Relaxed structures: Cd0.9375Mg0.0625S/Zn0.5Mg0.5Se on ZnS0.4375Te0.5625(001)

Each layer is strained to the substrate's lattice, and an alloy is one quasirandom cell.

Bulk Cd0.9375Mg0.0625S, strained in its (001) plane (Cd0.9375Mg0.0625S), relaxed in r2SCAN+rVV10:
{"group": "Pmm2", "cell": {"a": 8.166, "b": 8.166, "c": 11.921}, "sites": [["Cd", "1a", 0, 0, 0.3124], ["Cd", "1a", 0, 0, 0.8126], ["Cd", "1b", 0, 0.5, 0.3125], ["Cd", "1b", 0, 0.5, 0.8137], ["Cd", "1c", 0.5, 0, 0.3125], ["Cd", "1c", 0.5, 0, 0.8116], ["Cd", "1d", 0.5, 0.5, 0.3126], ["Cd", "4i", 0.2507, 0.2521, 0.061], ["Cd", "4i", 0.2519, 0.2505, 0.564], ["Mg", "1d", 0.5, 0.5, 0.812], ["S", "2e", 0.2502, 0, 0.9375], ["S", "2e", 0.2504, 0, 0.4386], ["S", "2f", 0.2501, 0.5, 0.4379], ["S", "2f", 0.2575, 0.5, 0.9328], ["S", "2g", 0, 0.2501, 0.6877], ["S", "2g", 0, 0.2505, 0.1863], ["S", "2h", 0.5, 0.2501, 0.1873], ["S", "2h", 0.5, 0.2571, 0.692]]}

Bulk Zn0.5Mg0.5Se, strained in its (001) plane (8 Mg, 16 Se and 8 Zn atoms), relaxed in r2SCAN+rVV10:
32
Lattice="8.1657 0 0 0 8.1657 0 0 0 11.6266" pbc="T T T"
Mg 4.055 0.028 0.75
Zn 0.023 0.025 0.772
Mg 0.023 4.055 0.79
Mg 4.057 4.056 0.757
Se 6.182 0.063 2.184
Se 6.116 4.026 2.263
Se 2.047 4.085 2.331
Se 1.977 8.163 2.257
Zn 2.017 2.016 3.669
Zn 6.15 2.016 3.662
Zn 2.018 6.149 3.685
Mg 6.152 6.153 3.681
Se 4.082 1.977 5.012
Se 0.003 2.042 5.084
Se 4.02 6.185 5.09
Se 0.069 6.122 5.162
Zn 0.03 0.026 6.496
Zn 4.053 0.027 6.486
Zn 0.031 4.056 6.513
Mg 4.053 4.055 6.502
Se 6.124 0.002 7.831
Se 2.041 0.062 7.919
Se 6.184 4.083 7.908
Se 1.978 4.024 8
Zn 2.013 2.015 9.409
Mg 6.154 2.015 9.387
Mg 2.013 6.152 9.435
Mg 6.152 6.151 9.392
Se 4.026 2.042 10.817
Se 0.061 1.978 10.904
Se 4.092 6.124 10.896
Se 8.156 6.181 10.982

A superlattice of the two layers (23 Cd, 13 Mg, 24 S, 24 Se and 12 Zn atoms), relaxed in r2SCAN:
96
Lattice="8.1657 0 0 0 8.1657 0 0 0 35.3037" pbc="T T T"
Cd 0.011 0.017 0.744
Cd 4.069 0.017 0.733
Cd 0.011 4.063 0.736
Cd 4.069 4.066 0.705
S 6.12 0.005 2.225
S 2.049 4.063 2.244
S 6.114 4.075 2.212
S 2.044 0.016 2.256
Cd 6.122 2.044 3.731
Cd 2.044 6.119 3.727
Cd 6.122 6.119 3.714
Cd 2.044 2.043 3.774
S 4.089 6.122 5.224
S 8.16 6.122 5.22
S 4.099 2.041 5.258
S 8.149 2.041 5.254
Cd 4.102 4.094 6.742
Cd 8.148 4.094 6.74
Cd 4.102 8.152 6.741
Cd 8.148 8.153 6.739
S 2.042 4.085 8.216
S 2.042 8.162 8.218
S 6.125 4.146 8.274
S 6.125 8.101 8.276
Cd 2.045 2.042 9.709
Cd 6.123 2.042 9.695
Cd 2.045 6.122 9.724
Mg 6.123 6.122 9.707
S 4.15 6.116 11.148
S 8.102 6.12 11.139
S 4.087 2.048 11.209
S 8.164 2.044 11.2
Cd 4.097 4.102 12.697
Cd 8.155 4.102 12.676
Cd 4.096 8.145 12.67
Cd 8.155 8.145 12.665
S 2.04 8.145 14.15
S 2.033 4.103 14.177
S 6.137 4.091 14.213
S 6.128 8.158 14.185
Cd 2.026 2.028 15.637
Cd 6.143 2.028 15.688
Cd 2.025 6.138 15.695
Cd 6.144 6.139 15.712
S 4.064 2.047 17.148
S 0.023 1.984 17.201
S 4.078 6.121 17.19
S 0.008 6.186 17.242
Zn 0.017 0.021 18.51
Mg 4.07 0.017 18.492
Mg 0.013 4.069 18.513
Mg 4.07 4.068 18.512
Se 6.184 0.05 19.923
Se 1.983 0 19.977
Se 6.126 4.036 19.999
Se 2.039 4.087 20.049
Zn 2.017 2.021 21.392
Zn 6.15 2.018 21.385
Zn 2.015 6.149 21.403
Mg 6.148 6.149 21.411
Se 4.083 1.981 22.735
Se 0.002 2.042 22.805
Se 4.018 6.184 22.811
Se 0.066 6.124 22.881
Zn 0.026 0.026 24.213
Zn 4.056 0.027 24.206
Zn 0.026 4.058 24.227
Mg 4.055 4.058 24.219
Se 6.124 0.001 25.555
Se 2.041 0.062 25.63
Se 6.181 4.085 25.628
Se 1.979 4.024 25.706
Zn 2.015 2.015 27.114
Mg 6.152 2.017 27.099
Mg 2.015 6.151 27.127
Mg 6.151 6.151 27.111
Se 4.028 2.04 28.519
Se 0.06 1.978 28.601
Se 4.085 6.124 28.593
Se 8.164 6.186 28.676
Zn 0.026 0.027 30.096
Mg 4.057 0.025 30.066
Mg 0.023 4.058 30.089
Mg 4.055 4.058 30.07
Se 6.172 0.063 31.499
Se 6.118 4.021 31.549
Se 1.991 0.001 31.581
Se 2.043 4.083 31.631
Zn 2.025 2.029 32.99
Zn 6.133 2.028 32.968
Zn 2.024 6.138 32.994
Mg 6.135 6.136 32.964
Se 4.085 2.027 34.339
Se 8.157 2.036 34.364
Se 0.046 6.126 34.421
Se 4.031 6.137 34.392
